Relaxed structures from a DFT study of BH2OH adsorbed on Mo(321)

They can include metastable forms and reference structures, such as a clean host or a free molecule. Learned potentials proposed many of the starting structures, and made any amorphous part.

A slab (BH3Mo66O), relaxed in rev-vdW-DF2 with the first 30 atoms held:
71
Lattice="9.9571 0 0 -1.9914 11.1768 0 0 0 25" pbc="T T F"
Mo 0 0 6
Mo 7.966 1.863 6
Mo 5.974 3.726 6
Mo 3.983 5.588 6
Mo 1.991 7.451 6
Mo 0 9.314 6
Mo 2.987 0.532 6.841
Mo 0.996 2.395 6.841
Mo 8.961 4.258 6.841
Mo 6.97 6.121 6.841
Mo 4.978 7.983 6.841
Mo 2.987 9.846 6.841
Mo 5.974 1.065 7.683
Mo 3.983 2.927 7.683
Mo 1.991 4.79 7.683
Mo 0 6.653 7.683
Mo 7.966 8.516 7.683
Mo 5.974 10.379 7.683
Mo 8.961 1.597 8.525
Mo 6.97 3.46 8.525
Mo 4.978 5.322 8.525
Mo 2.987 7.185 8.525
Mo 0.996 9.048 8.525
Mo -0.996 10.911 8.525
Mo 3.983 0.266 9.366
Mo 1.991 2.129 9.366
Mo 0 3.992 9.366
Mo 7.966 5.854 9.366
Mo 5.974 7.717 9.366
Mo 3.983 9.58 9.366
Mo 6.993 0.789 10.222
Mo 4.998 2.651 10.22
Mo 3.01 4.512 10.214
Mo 1.019 6.382 10.207
Mo -0.972 8.244 10.216
Mo 6.995 10.106 10.221
Mo 0.033 1.301 11.053
Mo 8.008 3.163 11.077
Mo 6.016 5.025 11.07
Mo 4.024 6.888 11.066
Mo 2.036 8.76 11.062
Mo 0.04 10.627 11.076
Mo 3.012 1.859 11.918
Mo 1.018 3.706 11.884
Mo -0.959 5.575 11.897
Mo 7.006 7.424 11.9
Mo 5.018 9.288 11.901
Mo 3.03 11.167 11.917
Mo 8.001 0.513 12.775
Mo 6.023 2.374 12.779
Mo 4.016 4.222 12.779
Mo 2.026 6.094 12.754
Mo 0.031 7.97 12.768
Mo 7.992 9.83 12.767
Mo 1.001 1.065 13.527
Mo 8.948 2.968 13.471
Mo 6.939 4.813 13.49
Mo 4.946 6.66 13.483
Mo 2.963 8.522 13.477
Mo 1 10.354 13.47
Mo -0.039 5.349 14.22
Mo 7.942 7.149 14.219
Mo 5.956 9.017 14.216
Mo 3.983 10.872 14.235
Mo 3.958 1.515 14.27
Mo 1.955 3.544 14.275
H 1.069 0.779 15.553
B 2.016 1.623 15.616
H 3.124 1.135 16.04
O 1.677 2.841 16.376
H 0.726 2.891 16.591

A slab (BH3Mo66O), relaxed in rev-vdW-DF2 with the first 30 atoms held:
71
Lattice="9.9571 0 0 -1.9914 11.1768 0 0 0 25" pbc="T T F"
Mo 0 0 6
Mo 7.966 1.863 6
Mo 5.974 3.726 6
Mo 3.983 5.588 6
Mo 1.991 7.451 6
Mo 0 9.314 6
Mo 2.987 0.532 6.841
Mo 0.996 2.395 6.841
Mo 8.961 4.258 6.841
Mo 6.97 6.121 6.841
Mo 4.978 7.983 6.841
Mo 2.987 9.846 6.841
Mo 5.974 1.065 7.683
Mo 3.983 2.927 7.683
Mo 1.991 4.79 7.683
Mo 0 6.653 7.683
Mo 7.966 8.516 7.683
Mo 5.974 10.379 7.683
Mo 8.961 1.597 8.525
Mo 6.97 3.46 8.525
Mo 4.978 5.322 8.525
Mo 2.987 7.185 8.525
Mo 0.996 9.048 8.525
Mo -0.996 10.911 8.525
Mo 3.983 0.266 9.366
Mo 1.991 2.129 9.366
Mo 0 3.992 9.366
Mo 7.966 5.854 9.366
Mo 5.974 7.717 9.366
Mo 3.983 9.58 9.366
Mo 6.987 0.787 10.195
Mo 5.003 2.652 10.221
Mo 3.01 4.518 10.213
Mo 1.012 6.378 10.214
Mo -0.977 8.241 10.221
Mo 6.987 10.105 10.224
Mo 0.042 1.302 11.053
Mo 8.012 3.165 11.084
Mo 6.014 5.033 11.066
Mo 4.021 6.894 11.067
Mo 2.031 8.754 11.068
Mo 0.038 10.624 11.069
Mo 3.039 1.856 11.891
Mo 1.035 3.694 11.916
Mo -0.956 5.561 11.906
Mo 7.003 7.417 11.91
Mo 5.022 9.29 11.913
Mo 3.018 11.155 11.902
Mo 7.984 0.52 12.771
Mo 5.982 2.386 12.756
Mo 4.001 4.254 12.779
Mo 2.024 6.106 12.761
Mo 0.03 7.969 12.781
Mo 7.992 9.818 12.792
Mo 0.991 1.036 13.526
Mo 8.926 2.993 13.521
Mo 6.924 4.806 13.491
Mo 4.95 6.675 13.492
Mo 2.985 8.523 13.494
Mo 0.988 10.377 13.47
Mo 3.961 1.595 14.22
Mo 1.982 3.457 14.224
Mo -0.027 5.297 14.228
Mo 7.933 7.147 14.235
Mo 3.872 10.893 14.212
Mo 6.059 9.015 14.284
H 8.177 1.129 14.542
B 9.19 0.128 14.741
H 0.276 0.77 15.245
O 6.637 10.531 15.87
H 7.322 10.242 16.504

A slab (BH3Mo66O), relaxed in rev-vdW-DF2 with the first 30 atoms held:
71
Lattice="9.9571 0 0 -1.9914 11.1768 0 0 0 25" pbc="T T F"
Mo 0 0 6
Mo 7.966 1.863 6
Mo 5.974 3.726 6
Mo 3.983 5.588 6
Mo 1.991 7.451 6
Mo 0 9.314 6
Mo 2.987 0.532 6.841
Mo 0.996 2.395 6.841
Mo 8.961 4.258 6.841
Mo 6.97 6.121 6.841
Mo 4.978 7.983 6.841
Mo 2.987 9.846 6.841
Mo 5.974 1.065 7.683
Mo 3.983 2.927 7.683
Mo 1.991 4.79 7.683
Mo 0 6.653 7.683
Mo 7.966 8.516 7.683
Mo 5.974 10.379 7.683
Mo 8.961 1.597 8.525
Mo 6.97 3.46 8.525
Mo 4.978 5.322 8.525
Mo 2.987 7.185 8.525
Mo 0.996 9.048 8.525
Mo -0.996 10.911 8.525
Mo 3.983 0.266 9.366
Mo 1.991 2.129 9.366
Mo 0 3.992 9.366
Mo 7.966 5.854 9.366
Mo 5.974 7.717 9.366
Mo 3.983 9.58 9.366
Mo 6.978 0.791 10.182
Mo 4.997 2.657 10.222
Mo 3.005 4.518 10.217
Mo 1.017 6.375 10.219
Mo -0.969 8.236 10.218
Mo 6.991 10.099 10.202
Mo 0.037 1.312 11.061
Mo 8 3.168 11.064
Mo 6.013 5.033 11.075
Mo 4.023 6.895 11.08
Mo 2.038 8.758 11.073
Mo 0.042 10.626 11.076
Mo 3.038 1.839 11.903
Mo 1.032 3.678 11.923
Mo -0.958 5.55 11.919
Mo 7.008 7.42 11.908
Mo 5.019 9.29 11.913
Mo 3.019 11.165 11.886
Mo 7.971 0.53 12.656
Mo 8.002 9.806 12.744
Mo 5.984 2.392 12.757
Mo 3.993 4.251 12.789
Mo 2.021 6.099 12.767
Mo 0.037 7.964 12.779
Mo 0.93 1.023 13.546
Mo 6.925 4.818 13.497
Mo 4.958 6.684 13.497
Mo 2.994 8.565 13.502
Mo 1.002 10.38 13.488
Mo 8.889 2.944 13.581
Mo 3.982 1.562 14.218
Mo 1.971 3.448 14.221
Mo -0.02 5.295 14.229
Mo 7.941 7.175 14.229
Mo 6.031 9.082 14.233
Mo 3.973 10.932 14.258
B 8.873 0.896 14.845
H 0.133 0.659 15.255
H 8.56 2.08 15.301
O 5.987 11.054 15.575
H 6.033 11.078 16.554

A slab (BH3Mo66O), relaxed in rev-vdW-DF2 with the first 30 atoms held:
71
Lattice="9.9571 0 0 -1.9914 11.1768 0 0 0 25" pbc="T T F"
Mo 0 0 6
Mo 7.966 1.863 6
Mo 5.974 3.726 6
Mo 3.983 5.588 6
Mo 1.991 7.451 6
Mo 0 9.314 6
Mo 2.987 0.532 6.841
Mo 0.996 2.395 6.841
Mo 8.961 4.258 6.841
Mo 6.97 6.121 6.841
Mo 4.978 7.983 6.841
Mo 2.987 9.846 6.841
Mo 5.974 1.065 7.683
Mo 3.983 2.927 7.683
Mo 1.991 4.79 7.683
Mo 0 6.653 7.683
Mo 7.966 8.516 7.683
Mo 5.974 10.379 7.683
Mo 8.961 1.597 8.525
Mo 6.97 3.46 8.525
Mo 4.978 5.322 8.525
Mo 2.987 7.185 8.525
Mo 0.996 9.048 8.525
Mo -0.996 10.911 8.525
Mo 3.983 0.266 9.366
Mo 1.991 2.129 9.366
Mo 0 3.992 9.366
Mo 7.966 5.854 9.366
Mo 5.974 7.717 9.366
Mo 3.983 9.58 9.366
Mo 6.993 0.789 10.223
Mo 5 2.651 10.22
Mo 3.012 4.512 10.213
Mo 1.019 6.382 10.205
Mo -0.972 8.245 10.216
Mo 6.995 10.106 10.221
Mo 0.034 1.3 11.052
Mo 8.01 3.163 11.079
Mo 6.017 5.025 11.072
Mo 4.024 6.888 11.066
Mo 2.035 8.76 11.061
Mo 0.039 10.627 11.076
Mo 3.013 1.859 11.919
Mo 1.019 3.707 11.882
Mo -0.957 5.574 11.898
Mo 7.008 7.425 11.9
Mo 5.019 9.288 11.901
Mo 3.03 11.165 11.915
Mo 8.003 0.511 12.772
Mo 6.025 2.374 12.78
Mo 4.018 4.224 12.782
Mo 2.024 6.095 12.754
Mo 0.031 7.969 12.767
Mo 7.993 9.834 12.769
Mo 1.006 1.07 13.533
Mo 8.951 2.964 13.467
Mo 6.94 4.816 13.49
Mo 4.945 6.66 13.484
Mo 2.962 8.522 13.478
Mo 0.998 10.352 13.471
Mo -0.027 5.348 14.224
Mo 7.939 7.153 14.216
Mo 5.955 9.016 14.217
Mo 3.981 10.875 14.233
Mo 3.966 1.51 14.267
Mo 1.965 3.557 14.267
H 1.024 0.825 15.539
B 2.008 1.633 15.61
H 3.093 1.112 16.04
O 1.634 2.851 16.367
H 2.348 3.155 16.958

A slab (BH3Mo66O), relaxed in rev-vdW-DF2 with the first 30 atoms held:
71
Lattice="9.9571 0 0 -1.9914 11.1768 0 0 0 25" pbc="T T F"
Mo 0 0 6
Mo 7.966 1.863 6
Mo 5.974 3.726 6
Mo 3.983 5.588 6
Mo 1.991 7.451 6
Mo 0 9.314 6
Mo 2.987 0.532 6.841
Mo 0.996 2.395 6.841
Mo 8.961 4.258 6.841
Mo 6.97 6.121 6.841
Mo 4.978 7.983 6.841
Mo 2.987 9.846 6.841
Mo 5.974 1.065 7.683
Mo 3.983 2.927 7.683
Mo 1.991 4.79 7.683
Mo 0 6.653 7.683
Mo 7.966 8.516 7.683
Mo 5.974 10.379 7.683
Mo 8.961 1.597 8.525
Mo 6.97 3.46 8.525
Mo 4.978 5.322 8.525
Mo 2.987 7.185 8.525
Mo 0.996 9.048 8.525
Mo -0.996 10.911 8.525
Mo 3.983 0.266 9.366
Mo 1.991 2.129 9.366
Mo 0 3.992 9.366
Mo 7.966 5.854 9.366
Mo 5.974 7.717 9.366
Mo 3.983 9.58 9.366
Mo 6.99 0.787 10.199
Mo 4.989 2.656 10.187
Mo 3.008 4.524 10.216
Mo 1.02 6.382 10.216
Mo -0.971 8.24 10.219
Mo 6.997 10.099 10.217
Mo 0.041 1.312 11.07
Mo 8.008 3.168 11.077
Mo 6.014 5.031 11.07
Mo 4.029 6.895 11.067
Mo 2.04 8.757 11.078
Mo 0.045 10.624 11.077
Mo 3.006 1.857 11.871
Mo 1.033 3.708 11.913
Mo -0.961 5.553 11.921
Mo 7.013 7.411 11.909
Mo 5.019 9.286 11.917
Mo 3.014 11.155 11.906
Mo 8.005 0.499 12.742
Mo 5.969 2.382 12.663
Mo 3.995 4.257 12.753
Mo 2.02 6.127 12.779
Mo 0.03 7.978 12.766
Mo 8.004 9.83 12.777
Mo 0.974 1.105 13.489
Mo 8.905 2.901 13.525
Mo 4.968 6.654 13.487
Mo 2.981 8.526 13.493
Mo 1.015 10.42 13.487
Mo 6.951 4.813 13.571
Mo 3.963 1.667 14.241
Mo 1.973 3.459 14.24
Mo 0.023 5.313 14.22
Mo 7.96 7.149 14.22
Mo 5.97 9.024 14.237
Mo 4.073 10.947 14.249
B 6.149 2.039 15.077
O 7.19 3.14 15.225
H 6.585 0.98 15.687
H 5.08 2.402 15.709
H 7.399 3.43 16.137
